Relaxed crystal structures

Be8Se9 (C2), relaxed in r2SCAN+rVV10:
{"group": "C2", "cell": {"a": 5.124, "b": 5.233, "c": 22.452, "beta": 90.87}, "sites": [["Se", "2a", 0, 0, 0], ["Be", "4c", 0.2538, 0.25, 0.0572], ["Se", "4c", 0.0076, 0.5, 0.1144], ["Be", "4c", 0.7615, 0.25, 0.1716], ["Se", "4c", 0.0153, 0.0001, 0.2289], ["Be", "4c", 0.2692, 0.25, 0.286], ["Se", "4c", 0.0223, 0.5002, 0.3434], ["Be", "4c", 0.7901, 0.2305, 0.4019], ["Se", "4c", 0.108, 0.0475, 0.4534]]}

Be8Se9 (C2/c), relaxed in r2SCAN+rVV10:
{"group": "C2/c", "cell": {"a": 5.188, "b": 5.183, "c": 44.841, "beta": 90.26}, "sites": [["Se", "4e", 0, 0.0134, 0.25], ["Be", "8f", 0.2511, 0.2634, 0.2786], ["Se", "8f", 0.0022, 0.5132, 0.3072], ["Be", "8f", 0.7534, 0.2631, 0.3358], ["Se", "8f", 0.0044, 0.0128, 0.3644], ["Be", "8f", 0.2556, 0.2624, 0.3929], ["Se", "8f", 0.0065, 0.5119, 0.4216], ["Be", "8f", 0.7543, 0.2587, 0.451], ["Se", "8f", 0.0752, 0.0784, 0.4766]]}

Be15Se17 (Cmm2), relaxed in r2SCAN+rVV10:
{"group": "Cmm2", "cell": {"a": 3.66, "b": 60.63, "c": 5.137}, "sites": [["Se", "2a", 0, 0, 0], ["Be", "2b", 0, 0.5, 0.2496], ["Se", "4e", 0, 0.4699, 0.5], ["Be", "4e", 0, 0.0301, 0.7496], ["Se", "4e", 0, 0.0602, 0], ["Be", "4e", 0, 0.4398, 0.2496], ["Se", "4e", 0, 0.4098, 0.5], ["Be", "4e", 0, 0.0902, 0.7496], ["Se", "4e", 0, 0.1203, 0.0002], ["Be", "4e", 0, 0.3797, 0.2498], ["Se", "4e", 0, 0.3497, 0.4997], ["Be", "4e", 0, 0.1504, 0.749], ["Se", "4e", 0, 0.1805, 0.0005], ["Be", "4e", 0, 0.3192, 0.2542], ["Se", "4e", 0, 0.2887, 0.4913], ["Be", "4e", 0, 0.2093, 0.724], ["Se", "4e", 0, 0.2368, 0.0539]]}

Be13Se15 (Pmmn), relaxed in r2SCAN+rVV10:
{"group": "Pmmn", "origin": 2, "cell": {"a": 3.64, "b": 53.519, "c": 5.099}, "sites": [["Se", "2a", 0.25, 0.25, 0.0422], ["Be", "2b", 0.25, 0.75, 0.7071], ["Se", "4e", 0.25, 0.7158, 0.4578], ["Be", "4e", 0.25, 0.2842, 0.7928], ["Se", "4e", 0.25, 0.3184, 0.0421], ["Be", "4e", 0.25, 0.6816, 0.7073], ["Se", "4e", 0.25, 0.6474, 0.458], ["Be", "4e", 0.25, 0.3526, 0.7926], ["Se", "4e", 0.25, 0.3868, 0.0415], ["Be", "4e", 0.25, 0.6133, 0.708], ["Se", "4e", 0.25, 0.5791, 0.4586], ["Be", "4e", 0.25, 0.4213, 0.7963], ["Se", "4e", 0.25, 0.4563, 0.0308], ["Be", "4e", 0.25, 0.5457, 0.7208], ["Se", "4e", 0.25, 0.5127, 0.3997]]}

Be2Se3 (Pnma), no spin, relaxed in r2SCAN+rVV10:
{"group": "Pnma", "cell": {"a": 5.882, "b": 3.613, "c": 18.256}, "sites": [["Se", "4c", 0.0672, 0.25, 0.3064], ["Be", "4c", 0.4479, 0.25, 0.3114], ["Se", "4c", 0.561, 0.75, 0.3706], ["Be", "4c", 0.9326, 0.75, 0.3608], ["Se", "4c", 0.121, 0.75, 0.4726]]}

Be2Se3 (Cm), no spin, relaxed in r2SCAN+rVV10:
{"group": "Cm", "cell": {"a": 18.917, "b": 3.621, "c": 5.932, "beta": 105.05}, "sites": [["Se", "2a", 0.0544, 0, 0.9777], ["Be", "2a", 0.0596, 0, 0.6019], ["Se", "2a", 0.6182, 0, 0.5373], ["Be", "2a", 0.6081, 0, 0.1591], ["Se", "2a", 0.7222, 0, 0.0756], ["Se", "2a", 0.2674, 0, 0.3683], ["Se", "2a", 0.9417, 0, 0.3845], ["Be", "2a", 0.9373, 0, 0.0029], ["Se", "2a", 0.3782, 0, 0.8438], ["Be", "2a", 0.3938, 0, 0.4906]]}

Be8Se9 (Cm), relaxed in r2SCAN+rVV10:
{"group": "Cm", "cell": {"a": 56.217, "b": 3.632, "c": 5.983, "beta": 95.04}, "sites": [["Se", "2a", 0.8503, 0, 0.809], ["Be", "2a", 0.8508, 0, 0.4367], ["Se", "2a", 0.3693, 0, 0.3239], ["Be", "2a", 0.3691, 0, 0.9494], ["Se", "2a", 0.4066, 0, 0.8549], ["Be", "2a", 0.4068, 0, 0.4814], ["Se", "2a", 0.9255, 0, 0.3704], ["Be", "2a", 0.9254, 0, 0.9965], ["Se", "2a", 0.9629, 0, 0.9013], ["Be", "2a", 0.963, 0, 0.5275], ["Se", "2a", 0.4817, 0, 0.4168], ["Be", "2a", 0.4817, 0, 0.0429], ["Se", "2a", 0.5191, 0, 0.9476], ["Be", "2a", 0.5192, 0, 0.5738], ["Se", "2a", 0.0379, 0, 0.4631], ["Be", "2a", 0.0379, 0, 0.0893], ["Se", "2a", 0.0754, 0, 0.994], ["Be", "2a", 0.0754, 0, 0.6201], ["Se", "2a", 0.5942, 0, 0.5096], ["Be", "2a", 0.5941, 0, 0.1359], ["Se", "2a", 0.6316, 0, 0.0402], ["Be", "2a", 0.6318, 0, 0.6659], ["Se", "2a", 0.1505, 0, 0.5567], ["Be", "2a", 0.15, 0, 0.1845], ["Se", "2a", 0.1876, 0, 0.0856], ["Be", "2a", 0.1887, 0, 0.7056], ["Se", "2a", 0.708, 0, 0.61], ["Be", "2a", 0.7048, 0, 0.2398], ["Se", "2a", 0.7421, 0, 0.0942], ["Se", "2a", 0.2565, 0, 0.359], ["Se", "2a", 0.8131, 0, 0.2766], ["Be", "2a", 0.8122, 0, 0.8966], ["Se", "2a", 0.2929, 0, 0.772], ["Be", "2a", 0.2976, 0, 0.4123]]}

Be5Se7 (Cm), no spin, relaxed in r2SCAN+rVV10:
{"group": "Cm", "cell": {"a": 24.997, "b": 3.623, "c": 5.059, "beta": 91.29}, "sites": [["Se", "2a", 0, 0, 0], ["Be", "2a", 0.5009, 0, 0.7486], ["Se", "2a", 0.5739, 0, 0.5079], ["Be", "2a", 0.0747, 0, 0.2524], ["Se", "2a", 0.4268, 0, 0.4901], ["Be", "2a", 0.927, 0, 0.2404], ["Se", "2a", 0.1494, 0, 0.0283], ["Be", "2a", 0.6458, 0, 0.7765], ["Se", "2a", 0.7202, 0, 0.4697], ["Se", "2a", 0.2686, 0, 0.7143], ["Be", "2a", 0.3604, 0, 0.7598], ["Se", "2a", 0.85, 0, 1.006]]}

Be10Se11 (C2/m), relaxed in r2SCAN+rVV10:
{"group": "C2/m", "cell": {"a": 68.403, "b": 3.635, "c": 6.011, "beta": 93.74}, "sites": [["Se", "4i", 0.016, 0, 0.7956], ["Be", "4i", 0.0166, 0, 0.1691], ["Se", "4i", 0.5311, 0, 0.31], ["Be", "4i", 0.5309, 0, 0.6816], ["Se", "4i", 0.5617, 0, 0.8309], ["Be", "4i", 0.5618, 0, 0.2043], ["Se", "4i", 0.0771, 0, 0.3425], ["Be", "4i", 0.0771, 0, 0.716], ["Se", "4i", 0.1078, 0, 0.8654], ["Be", "4i", 0.1079, 0, 0.2388], ["Se", "4i", 0.6232, 0, 0.3768], ["Be", "4i", 0.6232, 0, 0.75], ["Se", "4i", 0.6539, 0, 0.8996], ["Be", "4i", 0.654, 0, 0.2736], ["Se", "4i", 0.1693, 0, 0.4103], ["Be", "4i", 0.1691, 0, 0.7825], ["Se", "4i", 0.2, 0, 0.9342], ["Be", "4i", 0.2005, 0, 0.3136], ["Se", "4i", 0.7161, 0, 0.4367], ["Be", "4i", 0.713, 0, 0.7961], ["Se", "4i", 0.7467, 0, 0.8624]]}

Be13Se15 (Cm), relaxed in r2SCAN+rVV10:
{"group": "Cm", "cell": {"a": 54.131, "b": 3.637, "c": 5.125, "beta": 90.67}, "sites": [["Se", "2a", 0, 0, 0], ["Be", "2a", 0.5001, 0, 0.7495], ["Se", "2a", 0.5338, 0, 0.5044], ["Be", "2a", 0.0338, 0, 0.2539], ["Se", "2a", 0.0675, 0, 0.0088], ["Be", "2a", 0.5676, 0, 0.7583], ["Se", "2a", 0.6013, 0, 0.513], ["Be", "2a", 0.1014, 0, 0.2625], ["Se", "2a", 0.135, 0, 0.0176], ["Be", "2a", 0.6351, 0, 0.7672], ["Se", "2a", 0.6688, 0, 0.5215], ["Be", "2a", 0.1691, 0, 0.2673], ["Se", "2a", 0.2036, 0, 0.0369], ["Be", "2a", 0.7016, 0, 0.7881], ["Se", "2a", 0.7361, 0, 0.4761], ["Se", "2a", 0.2583, 0, 0.7146], ["Se", "2a", 0.4662, 0, 0.4956], ["Be", "2a", 0.9663, 0, 0.2451], ["Se", "2a", 0.9325, 0, 0.9913], ["Be", "2a", 0.4326, 0, 0.7408], ["Se", "2a", 0.3987, 0, 0.4869], ["Be", "2a", 0.8988, 0, 0.2363], ["Se", "2a", 0.8649, 0, 0.9831], ["Be", "2a", 0.3651, 0, 0.7327], ["Se", "2a", 0.3312, 0, 0.4772], ["Be", "2a", 0.8312, 0, 0.2293], ["Be", "2a", 0.3007, 0, 0.751], ["Se", "2a", 0.7963, 0, -0.0051]]}

BeSe (Pmmn), relaxed in r2SCAN:
{"group": "Pmmn", "origin": 2, "cell": {"a": 3.649, "b": 33.274, "c": 5.222}, "sites": [["Se", "2a", 0.25, 0.25, 0.3175], ["Be", "2b", 0.25, 0.75, 0.4327], ["Se", "4e", 0.25, 0.6953, 0.1826], ["Be", "4e", 0.25, 0.3048, 0.0674], ["Se", "4e", 0.25, 0.3596, 0.3172], ["Be", "4e", 0.25, 0.6407, 0.4334], ["Se", "4e", 0.25, 0.5862, 0.1804], ["Be", "4e", 0.25, 0.414, 0.0617], ["Se", "4e", 0.25, 0.4684, 0.313], ["Be", "4e", 0.25, 0.5345, 0.4433]]}
